Relaxed structures from a DFT study of interstitial H near the interface of orthorhombic Hf0.5Zr0.5O2(100) on amorphous SiO2

They can include metastable forms and reference structures, such as a clean host or a free molecule. Learned potentials proposed many of the starting structures, and made any amorphous part.

A periodic cell (HHf25O174Si37Zr25, charge -1), relaxed in r2SCAN:
262
Lattice="11.3069 0 0 0.0483 11.343 0 0 0 25.8547" pbc="T T T"
O 2.978 5.987 0.044
O 5.08 7.606 0.12
O 9.764 7.922 0.069
O 11.256 10.109 0.131
O 6.78 1.075 0.196
O 0.458 6.736 0.243
O 7.369 8.878 0.168
O 9.373 1.882 0.275
O 5.04 4.24 0.289
O 2.521 10.776 0.315
Hf 3.643 9.126 0.825
Zr 9.165 4.146 0.96
Hf 1.225 4.951 0.961
Zr 2.454 1.544 1.209
Hf 5.963 2.874 1.274
Zr 4.634 5.849 1.321
Zr 6.78 10.664 1.319
Hf 10.433 0.52 1.401
Hf 8.195 7.41 1.371
Zr 11.306 8.425 1.354
O 4.367 1.817 1.826
O 1.951 8.549 1.794
O 8.759 10.746 1.769
O 10.969 3.849 1.897
O 6.599 6.243 1.868
O 5.102 10.166 2.346
O 7.637 3.379 2.424
O 0.725 1.09 2.466
O 2.931 5.571 2.493
O 4.25 7.793 2.541
O 2.026 3.26 2.555
O 8.886 5.631 2.593
O 9.732 7.978 2.616
O 11.013 10.191 2.722
O 6.528 0.995 2.757
O 2.85 0.168 2.868
O 5.202 4.238 2.93
O 0.583 6.507 2.878
O 7.338 8.851 2.867
O 9.713 1.678 3.062
Zr 4.649 0.667 3.639
Zr 0.192 2.825 3.635
Zr 2.425 7.511 3.609
Zr 7.038 5.179 3.651
Zr 9.237 9.754 3.741
H 2.874 9.471 3.768
Hf 5.568 8.663 3.92
Hf 7.941 1.86 4.017
Hf 3.361 4.149 3.982
Hf 10.262 6.375 4.04
Hf 1.329 10.781 3.954
O 10.322 4.306 4.525
O 5.834 6.615 4.474
O 0.973 8.705 4.493
O 3.627 2.146 4.59
O 8.093 11.165 4.57
O 0.535 1.271 5.035
O 7.269 3.597 5.05
O 5.034 10.412 5.004
O 2.716 5.881 5.061
O 9.492 8.138 5.096
O 1.64 3.595 5.249
O 8.42 5.873 5.238
O 3.951 8.099 5.289
O 10.671 10.423 5.296
O 6.178 1.343 5.357
O 9.194 2.077 5.745
O 4.685 4.345 5.702
O 6.925 8.872 5.65
O 2.474 11.112 5.703
O 0.09 6.52 5.78
Zr 2.294 1.846 6.27
Zr 9.092 4.136 6.292
Zr 4.563 6.373 6.274
Zr 11.319 8.657 6.304
Zr 6.84 10.927 6.293
Hf 10.368 0.669 6.598
Hf 1.331 5.175 6.645
Hf 8.069 7.481 6.592
Hf 3.642 9.716 6.604
Hf 5.814 2.934 6.651
O 6.402 6.289 7.131
O 1.905 8.6 7.107
O 4.115 1.791 7.228
O 10.928 4.011 7.185
O 8.659 10.893 7.197
O 0.811 1.169 7.613
O 7.589 3.476 7.713
O 3.109 5.707 7.681
O 9.835 8.001 7.674
O 5.377 10.282 7.663
O 11.012 10.262 7.847
O 8.755 5.729 7.856
O 4.253 8.031 7.888
O 6.506 1.203 8.003
O 1.974 3.436 7.953
O 7.474 8.633 8.331
O 9.744 1.8 8.442
O 5.209 4.015 8.426
O 0.727 6.315 8.358
O 3.042 10.855 8.378
Zr 6.922 5.265 8.919
Zr 2.478 7.476 8.873
Zr 9.191 9.794 8.899
Zr 4.724 0.687 8.971
Zr 0.156 2.928 8.959
Hf 1.198 10.879 9.145
Hf 10.183 6.472 9.187
Hf 7.911 1.977 9.35
Hf 5.671 8.755 9.301
Hf 3.398 4.086 9.354
O 5.679 6.66 9.703
O 1.189 8.818 9.65
O 10.29 4.406 9.837
O 3.512 2.017 10.013
O 8.262 11.329 9.999
O 0.62 1.26 10.127
O 2.713 5.872 10.266
O 9.584 8.207 10.253
O 5.133 10.508 10.277
O 7.283 3.748 10.42
O 8.389 6.029 10.417
O 10.692 10.435 10.377
O 3.872 8.252 10.574
O 6.168 1.505 10.659
O 1.581 3.595 10.654
O 11.296 6.6 11.03
O 7.003 8.996 10.963
O 4.644 4.339 11.069
O 2.241 10.877 11.136
O 9.144 2.256 11.166
Zr 0.126 8.721 11.45
Zr 2.163 1.597 11.532
Zr 9.028 4.327 11.504
Zr 4.445 6.448 11.465
Hf 9.972 0.462 11.683
Zr 6.73 11.009 11.698
Hf 8.227 7.61 11.849
Hf 1.214 5.318 11.864
Hf 5.889 3.086 12.123
O 6.38 6.418 12.177
O 1.816 8.276 12.308
Hf 3.345 9.554 12.31
O 10.853 4.041 12.536
O 0.249 1.525 12.627
O 8.455 11.155 12.624
O 2.99 5.849 12.854
O 9.889 8.23 12.897
O 3.453 1.018 12.992
O 8.776 5.856 13.012
O 10.974 10.382 12.962
O 5.159 10.419 13.107
O 6.066 1.308 13.171
O 7.439 3.851 13.245
O 4.61 7.779 13.213
O 1.883 3.305 13.299
Si 0.265 2.915 13.427
O 4.521 3.455 13.604
Si 6.105 7.282 13.592
O 7.287 8.334 13.554
Si 4.776 0.53 13.805
O 0.782 5.891 13.802
Si 10.342 9.324 14.028
Si 7.812 5.192 14.158
O 2.707 9.9 14.191
Si 2.263 6.156 14.344
Si 3.151 3.536 14.412
O 6.497 6.067 14.643
O 0.307 8.763 14.839
O 11.025 2.713 14.886
O 9.209 9.628 15.143
O 2.875 4.916 15.2
O 2.53 7.474 15.218
Si 1.88 8.964 15.195
O 4.729 0.664 15.437
O 2.854 2.377 15.513
O 8.708 4.981 15.488
O 0.368 0.298 15.977
Si 11.077 1.776 16.199
Si 4.084 1.823 16.402
O 9.547 7.351 16.45
O 9.531 1.583 16.624
O 5.076 3.113 16.57
Si 9.236 8.942 16.624
Si 9.433 5.762 16.72
O 1.796 9.575 16.719
O 10.832 5.014 17.061
Si 0.552 10.512 17.162
O 0.579 2.634 17.305
O 7.511 3.022 17.407
O 7.805 9.125 17.411
O 10.46 9.69 17.405
Si 6.041 3.532 17.796
O 3.652 1.392 17.915
Si 8.749 2.147 17.915
Si 11.132 3.81 18.123
O 6.089 5.12 18.147
O 8.639 5.54 18.093
O 0.783 0.028 18.513
O 8.195 0.888 18.744
O 9.791 3.094 18.732
Si 7.121 8.875 18.884
Si 7.343 5.764 18.99
O 5.548 2.709 19.097
O 5.514 9.056 19.166
O 0.751 4.313 19.32
O 7.334 7.335 19.28
Si 4.236 1.809 19.395
O 1.438 6.849 19.696
O 7.874 9.876 19.902
O 0.683 9.333 19.971
Si 0.386 10.906 20.001
Si 8.57 11.321 20.034
O 4.681 0.475 20.169
O 10.137 11.146 20.225
O 7.475 4.972 20.381
Si 1.228 5.397 20.39
O 3.303 2.601 20.472
O 3.174 8.709 20.469
Si 1.638 8.204 20.566
Si 4.784 8.768 20.61
O 2.638 5.007 21.044
O 1.095 0.357 21.167
O 7.989 0.761 21.312
O 5.101 4.286 21.297
O 5.32 7.397 21.287
Si 3.59 3.821 21.548
O 0.161 5.545 21.603
Si 6.635 4.533 21.69
O 5.192 9.897 21.703
Si 4.724 0.104 21.755
O 1.072 7.948 22.066
O 7.305 3.181 22.237
O 3.314 0.269 22.471
Si 7.274 1.592 22.459
Si 1.741 0.541 22.633
O 5.758 1.045 22.564
O 6.636 5.72 22.791
Si 0.469 6.613 22.796
Si 5.588 6.956 22.829
O 3.419 3.543 23.134
O 1.464 2.008 23.246
O 4.195 6.571 23.526
O 1.684 6.14 23.731
O 10.445 6.77 23.684
O 6.285 8.171 23.664
O 1.213 10.794 23.696
O 8.123 1.328 23.811
Si 2.54 2.746 24.274
Si 2.921 6.841 24.514
O 2.8 8.392 24.953
O 3.34 1.68 25.158
Si 6.01 8.659 25.161
Si 7.984 1.882 25.302
Si 10.25 6.407 25.276
Si 1.152 10.962 25.295
O 1.855 3.582 25.516
O 10.692 4.774 25.51
O 5.293 10.068 25.541
O 7.524 3.402 25.592
O 0.634 1.09 25.814
O 8.653 5.9 25.814

A periodic cell (HHf25O174Si37Zr25, charge -1), relaxed in r2SCAN:
262
Lattice="11.3069 0 0 0.0483 11.343 0 0 0 25.8547" pbc="T T T"
O 6.732 1.063 0.151
O 2.847 6.011 0.22
O 7.234 8.869 0.226
O 9.302 1.886 0.264
O 0.294 6.794 0.333
O 4.914 7.666 0.272
O 4.881 4.141 0.383
O 2.407 10.94 0.36
Zr 2.438 1.864 0.946
Zr 9.101 4.132 0.931
Hf 1.054 4.961 0.914
Zr 11.259 8.663 1.135
Hf 3.532 9.365 1.143
Zr 4.647 5.839 1.323
Zr 6.845 10.698 1.287
Hf 10.481 0.657 1.438
Hf 5.913 2.8 1.352
Hf 8.21 7.424 1.367
O 4.277 1.615 1.74
O 8.828 10.755 1.73
O 10.907 3.629 1.764
O 6.6 6.217 1.844
O 1.783 8.482 1.941
O 0.956 1.149 2.444
O 7.706 3.328 2.412
O 2.064 3.468 2.387
O 5.32 10.101 2.386
O 8.921 5.635 2.549
O 9.878 7.957 2.492
O 6.496 1.038 2.743
O 4.071 8.013 2.724
O 11.097 10.256 2.678
O 3.28 5.675 2.758
O 0.724 5.944 2.88
O 7.481 8.724 2.924
O 3.026 10.824 2.925
O 5.3 4.051 2.975
O 9.796 1.628 3.113
Zr 4.611 0.542 3.625
Zr 0.281 2.91 3.595
Zr 7.102 5.131 3.644
Zr 2.288 7.336 3.624
Zr 9.292 9.72 3.692
Hf 7.965 1.82 4.024
Hf 3.444 4.131 4.039
Hf 10.349 6.363 3.984
Hf 5.649 8.577 3.956
Hf 1.321 10.966 3.992
H 0.271 7.894 4.085
O 3.521 2.06 4.415
O 5.871 6.513 4.444
O 10.324 4.236 4.486
O 8.121 11.112 4.511
O 1.86 9.096 4.803
O 0.512 1.33 5.019
O 5.053 10.331 4.969
O 7.302 3.567 5.057
O 9.491 8.132 5.065
O 1.685 3.604 5.214
O 8.501 5.845 5.2
O 2.715 5.871 5.19
O 10.804 10.358 5.206
O 6.183 1.292 5.334
O 4.118 8.027 5.349
O 4.694 4.261 5.717
O 6.965 8.821 5.665
O 2.604 11.283 5.69
O 9.172 2.022 5.761
O 0.092 6.439 5.811
Zr 0.118 8.565 6.128
Zr 2.324 1.88 6.289
Zr 9.14 4.103 6.276
Zr 4.602 6.33 6.331
Zr 6.833 10.858 6.279
Hf 3.509 9.627 6.492
Hf 10.385 0.63 6.588
Hf 8.149 7.447 6.58
Hf 5.887 2.883 6.665
Hf 1.379 5.138 6.704
O 6.464 6.248 7.116
O 8.694 10.835 7.135
O 4.151 1.809 7.197
O 10.962 3.938 7.162
O 1.881 8.468 7.188
O 0.834 1.152 7.584
O 9.936 7.974 7.631
O 5.348 10.232 7.591
O 7.652 3.436 7.725
O 3.176 5.64 7.748
O 8.806 5.704 7.837
O 11.063 10.23 7.788
O 4.25 7.99 7.907
O 6.53 1.152 7.976
O 1.998 3.407 7.957
O 7.524 8.601 8.313
O 3.035 10.803 8.332
O 9.775 1.724 8.424
O 5.269 3.979 8.425
O 0.772 6.22 8.405
Zr 9.257 9.754 8.846
Zr 4.72 0.617 8.906
Zr 6.967 5.233 8.915
Zr 2.513 7.434 8.924
Zr 0.173 2.884 8.956
Hf 1.212 10.832 9.126
Hf 10.221 6.449 9.174
Hf 7.934 1.929 9.345
Hf 5.697 8.718 9.252
Hf 3.446 4.05 9.354
O 5.708 6.62 9.689
O 1.213 8.784 9.674
O 10.306 4.365 9.818
O 3.538 1.964 9.976
O 8.29 11.278 9.962
O 0.645 1.215 10.111
O 9.606 8.179 10.234
O 5.174 10.471 10.218
O 2.744 5.824 10.296
O 7.313 3.716 10.425
O 8.421 5.998 10.404
O 10.719 10.397 10.357
O 6.204 1.469 10.639
O 1.609 3.552 10.64
O 3.901 8.216 10.585
O 11.309 6.562 11.036
O 7.007 8.951 10.952
O 9.179 2.219 11.141
O 4.675 4.298 11.064
O 2.285 10.844 11.129
Zr 2.198 1.561 11.507
Zr 9.059 4.298 11.494
Zr 4.479 6.413 11.468
Zr 0.139 8.684 11.453
Hf 10.003 0.427 11.662
Zr 6.756 10.968 11.66
Hf 8.243 7.583 11.832
Hf 1.243 5.281 11.857
Hf 5.931 3.051 12.111
O 6.409 6.388 12.174
O 1.827 8.24 12.317
Hf 3.36 9.512 12.312
O 10.878 4.003 12.523
O 0.282 1.49 12.617
O 8.479 11.117 12.59
O 3.016 5.824 12.854
O 9.892 8.209 12.895
O 3.488 1.018 12.978
O 8.801 5.828 13.003
O 10.988 10.354 12.954
O 5.171 10.4 13.081
O 6.109 1.276 13.15
O 7.474 3.819 13.246
O 4.635 7.749 13.216
O 1.912 3.291 13.273
Si 0.3 2.882 13.412
O 7.31 8.308 13.548
O 4.56 3.438 13.595
Si 6.13 7.255 13.589
Si 4.81 0.516 13.78
O 0.802 5.86 13.792
Si 10.34 9.306 14.024
Si 7.836 5.168 14.151
O 2.716 9.877 14.189
Si 2.28 6.131 14.337
Si 3.18 3.522 14.386
O 6.516 6.039 14.637
O 0.305 8.743 14.837
O 11.072 2.701 14.88
O 9.21 9.625 15.142
O 2.898 4.893 15.191
O 2.533 7.45 15.213
Si 1.881 8.939 15.184
O 4.776 0.674 15.413
O 2.87 2.359 15.481
O 8.717 4.984 15.496
O 0.375 0.292 15.981
Si 11.087 1.771 16.196
Si 4.113 1.833 16.364
O 5.066 3.157 16.546
O 9.524 7.36 16.458
O 9.529 1.584 16.589
Si 9.22 8.951 16.63
Si 9.421 5.771 16.733
O 1.797 9.548 16.709
O 10.818 5.014 17.066
Si 0.558 10.491 17.148
O 0.561 2.628 17.326
O 7.512 3.081 17.315
O 7.795 9.149 17.435
O 10.458 9.687 17.403
Si 8.71 2.167 17.848
Si 6.051 3.579 17.756
O 3.684 1.394 17.872
Si 11.096 3.807 18.126
O 8.644 5.573 18.124
O 6.107 5.151 18.174
O 0.866 11.321 18.507
O 8.085 0.928 18.66
O 9.744 3.087 18.706
Si 7.081 8.913 18.902
O 5.587 2.726 19.049
Si 7.351 5.809 19.026
O 5.465 9.042 19.189
Si 4.268 1.838 19.337
O 0.67 4.326 19.349
O 7.326 7.383 19.315
O 1.276 6.904 19.696
O 7.783 9.964 19.913
Si 8.441 0.069 19.977
Si 0.312 10.949 19.979
O 4.718 0.519 20.128
O 0.545 9.372 20.104
O 10.063 11.246 20.099
O 3.311 2.658 20.376
Si 1.173 5.435 20.378
O 3.083 8.743 20.405
O 7.492 5.076 20.453
Si 1.554 8.236 20.584
Si 4.689 8.787 20.616
O 2.65 5.1 20.906
O 0.989 0.461 21.12
O 7.966 0.911 21.244
O 5.094 4.371 21.171
Si 3.587 3.906 21.413
O 5.159 7.432 21.373
Si 4.692 0.156 21.712
Si 6.58 4.629 21.711
O 0.208 5.513 21.679
O 5.083 9.931 21.698
O 1.108 7.925 22.114
O 3.258 0.402 22.348
O 7.208 3.266 22.282
Si 7.23 1.668 22.433
Si 1.693 0.67 22.545
O 5.738 1.061 22.544
Si 0.468 6.614 22.849
O 6.466 5.771 22.857
Si 5.425 7.019 22.926
O 3.409 3.671 23.008
O 1.415 2.16 23.111
O 4.056 6.679 23.698
O 10.398 6.784 23.663
O 1.21 10.952 23.654
O 8.088 1.389 23.777
O 6.119 8.228 23.768
O 1.602 6.202 23.907
Si 2.528 2.857 24.113
Si 2.801 6.955 24.73
O 3.315 1.725 24.933
O 2.606 8.478 25.221
Si 1.117 11.146 25.243
Si 7.922 1.9 25.279
Si 10.168 6.465 25.257
Si 5.824 8.697 25.275
O 1.888 3.598 25.447
O 10.664 4.808 25.486
O 7.433 3.409 25.617
O 5.15 10.12 25.648
O 0.591 1.275 25.765
O 8.624 5.916 25.791
O 9.655 8.021 25.802
O 11.144 10.329 25.843

A periodic cell (HHf25O174Si37Zr25, charge -1), relaxed in r2SCAN:
262
Lattice="11.3069 0 0 0.0483 11.343 0 0 0 25.8547" pbc="T T T"
O 9.717 7.882 0.125
O 11.284 10.093 0.14
O 6.812 0.971 0.162
O 0.446 6.759 0.204
O 5.007 7.654 0.201
O 7.325 8.789 0.207
O 9.359 1.869 0.29
O 2.518 10.891 0.33
O 4.825 4.103 0.735
Zr 2.427 1.753 0.941
Hf 1.189 4.992 0.918
Zr 9.113 4.138 0.985
Hf 3.613 9.304 1.007
Zr 4.533 5.957 1.332
Zr 6.846 10.595 1.315
Hf 10.471 0.524 1.431
Hf 5.938 2.64 1.362
Hf 8.163 7.301 1.434
Zr 11.302 8.404 1.371
O 4.268 1.407 1.678
O 1.956 8.501 1.844
O 8.822 10.721 1.76
O 10.997 3.8 1.857
O 6.537 6.096 1.94
O 0.9 1.038 2.445
O 7.655 3.312 2.437
O 2.789 5.522 2.416
O 5.217 10.048 2.358
O 2.084 3.237 2.457
O 8.929 5.582 2.528
O 9.729 7.953 2.625
O 6.546 0.903 2.732
O 4.192 7.768 2.681
O 11.031 10.178 2.749
O 0.541 6.514 2.861
O 7.39 8.798 2.892
O 9.793 1.647 3.071
O 3.004 10.79 3.101
O 5.303 3.303 3.258
H 4.774 5.436 3.32
Zr 4.609 0.594 3.61
Zr 0.254 2.836 3.599
Zr 2.363 7.346 3.618
Zr 6.604 4.965 3.738
Zr 9.237 9.723 3.744
Hf 3.434 4.051 3.897
Hf 7.951 1.846 4.006
Hf 10.181 6.314 4.026
Hf 5.63 8.653 3.981
Hf 1.257 10.904 4.007
O 3.424 1.963 4.511
O 10.391 4.27 4.522
O 1.269 8.834 4.513
O 6.013 6.728 4.641
O 8.124 11.163 4.565
O 0.5 1.306 5.049
O 2.824 5.828 5.033
O 5.059 10.403 5.032
O 7.356 3.556 5.109
O 9.553 8.108 5.081
O 1.713 3.602 5.214
O 6.181 1.34 5.335
O 8.492 5.827 5.289
O 3.931 8.142 5.271
O 10.7 10.393 5.305
O 4.869 4.375 5.594
O 9.201 2.045 5.746
O 0.23 6.56 5.672
O 7.009 8.928 5.67
O 2.428 11.099 5.783
Zr 2.302 1.835 6.297
Zr 9.123 4.111 6.3
Zr 4.585 6.412 6.265
Zr 0.071 8.645 6.275
Zr 6.86 10.947 6.296
Hf 10.366 0.657 6.616
Hf 1.369 5.168 6.616
Hf 8.086 7.446 6.569
Hf 3.646 9.729 6.619
Hf 5.884 2.922 6.662
O 1.928 8.592 7.141
O 4.147 1.809 7.194
O 10.979 4.022 7.172
O 6.414 6.291 7.173
O 8.68 10.898 7.211
O 0.81 1.166 7.625
O 9.871 7.982 7.641
O 7.626 3.471 7.745
O 3.14 5.695 7.653
O 5.399 10.285 7.67
O 11.039 10.236 7.847
O 2.003 3.427 7.947
O 8.774 5.72 7.878
O 4.279 8.025 7.881
O 6.533 1.206 7.997
O 0.749 6.312 8.329
O 7.505 8.613 8.339
O 9.764 1.811 8.438
O 5.229 4.011 8.408
O 3.067 10.871 8.401
Zr 6.944 5.269 8.93
Zr 2.497 7.469 8.872
Zr 9.213 9.774 8.889
Zr 4.748 0.686 8.97
Zr 0.182 2.931 8.957
Hf 1.212 10.873 9.149
Hf 10.208 6.467 9.177
Hf 3.426 4.08 9.346
Hf 5.7 8.754 9.297
Hf 7.937 1.977 9.364
O 5.697 6.664 9.715
O 1.22 8.812 9.663
O 10.308 4.404 9.832
O 3.532 2.017 10.004
O 8.294 11.326 9.999
O 0.631 1.256 10.129
O 9.608 8.197 10.246
O 2.736 5.865 10.255
O 5.162 10.512 10.272
O 7.298 3.748 10.437
O 8.41 6.028 10.425
O 10.714 10.426 10.375
O 1.6 3.592 10.643
O 3.889 8.255 10.573
O 6.188 1.504 10.655
O 11.324 6.597 11.019
O 7.025 8.999 10.964
O 4.663 4.34 11.062
O 2.26 10.879 11.143
O 9.166 2.258 11.167
Zr 2.18 1.597 11.527
Zr 9.046 4.332 11.508
Zr 4.462 6.452 11.462
Zr 0.144 8.716 11.451
Hf 9.993 0.46 11.676
Zr 6.752 11.011 11.698
Hf 8.242 7.61 11.848
Hf 1.236 5.316 11.857
Hf 5.909 3.092 12.123
O 6.394 6.421 12.181
O 1.831 8.277 12.319
Hf 3.359 9.552 12.316
O 10.873 4.048 12.521
O 0.269 1.528 12.628
O 8.475 11.16 12.623
O 3.004 5.859 12.851
O 9.899 8.235 12.895
O 3.474 1.037 12.987
O 8.79 5.861 13.018
O 10.989 10.385 12.957
O 5.172 10.43 13.107
O 6.089 1.316 13.168
O 4.623 7.789 13.212
O 1.896 3.322 13.286
O 7.453 3.857 13.253
Si 0.281 2.924 13.416
O 4.537 3.472 13.6
Si 6.116 7.29 13.592
O 7.3 8.34 13.553
Si 4.794 0.543 13.799
O 0.792 5.902 13.79
Si 10.344 9.336 14.023
Si 7.819 5.202 14.162
O 2.713 9.912 14.194
Si 2.27 6.173 14.338
Si 3.163 3.555 14.4
O 6.502 6.076 14.645
O 0.304 8.775 14.843
O 11.024 2.743 14.871
O 9.202 9.649 15.128
O 2.883 4.932 15.194
O 2.527 7.489 15.219
Si 1.878 8.981 15.195
O 4.748 0.69 15.43
O 2.855 2.39 15.493
O 8.705 5.006 15.499
O 0.358 0.326 15.948
Si 11.066 1.802 16.18
Si 4.088 1.849 16.383
O 9.52 7.387 16.456
O 9.516 1.602 16.595
O 5.058 3.158 16.552
Si 9.214 8.98 16.616
Si 9.42 5.797 16.728
O 1.784 9.605 16.716
O 10.821 5.05 17.061
Si 0.536 10.547 17.14
O 0.558 2.663 17.291
O 7.498 3.065 17.355
O 7.782 9.177 17.405
O 10.441 9.731 17.388
Si 6.036 3.579 17.768
O 3.66 1.412 17.893
Si 8.72 2.174 17.873
Si 11.102 3.832 18.11
O 6.089 5.161 18.139
O 8.637 5.577 18.109
O 0.748 0.089 18.48
O 8.142 0.925 18.702
O 9.757 3.111 18.704
Si 7.078 8.925 18.871
Si 7.332 5.813 18.992
O 5.553 2.75 19.069
O 5.465 9.084 19.15
O 0.693 4.327 19.329
O 7.31 7.388 19.263
Si 4.239 1.855 19.364
O 1.316 6.898 19.651
O 0.644 9.384 19.897
O 7.804 9.941 19.898
Si 8.47 0.037 20.006
Si 0.335 10.952 19.957
O 4.691 0.54 20.161
O 10.086 11.187 20.178
O 3.279 2.67 20.401
O 7.462 5.046 20.399
Si 1.168 5.448 20.359
O 3.116 8.7 20.448
Si 1.56 8.244 20.521
Si 4.726 8.794 20.591
O 2.628 5.112 20.93
O 1.04 0.369 21.145
O 5.075 4.357 21.232
O 7.968 0.851 21.278
O 5.294 7.444 21.284
Si 3.555 3.915 21.442
O 0.149 5.569 21.615
Si 4.701 0.149 21.741
Si 6.594 4.597 21.684
O 5.113 9.93 21.684
O 0.95 8.021 22.011
O 7.234 3.236 22.241
O 3.278 0.355 22.417
Si 7.25 1.645 22.453
Si 1.701 0.575 22.596
O 5.751 1.052 22.573
O 6.555 5.761 22.809
Si 0.408 6.683 22.781
Si 5.533 7.022 22.836
O 3.327 3.674 23.029
O 1.395 2.061 23.161
O 4.131 6.69 23.533
O 1.644 6.284 23.714
O 10.382 6.794 23.679
O 6.23 8.213 23.699
O 1.221 10.829 23.684
O 8.126 1.398 23.789
Si 2.488 2.823 24.131
Si 2.868 6.965 24.542
O 3.35 1.754 24.953
O 2.767 8.484 25.07
Si 5.948 8.669 25.208
Si 7.973 1.866 25.311
Si 10.188 6.407 25.268
Si 1.15 10.96 25.287
O 1.827 3.549 25.473
O 10.658 4.793 25.516
O 5.282 10.094 25.586
O 7.42 3.348 25.667
O 0.598 1.101 25.766
O 8.583 5.867 25.778
O 2.947 5.965 25.826
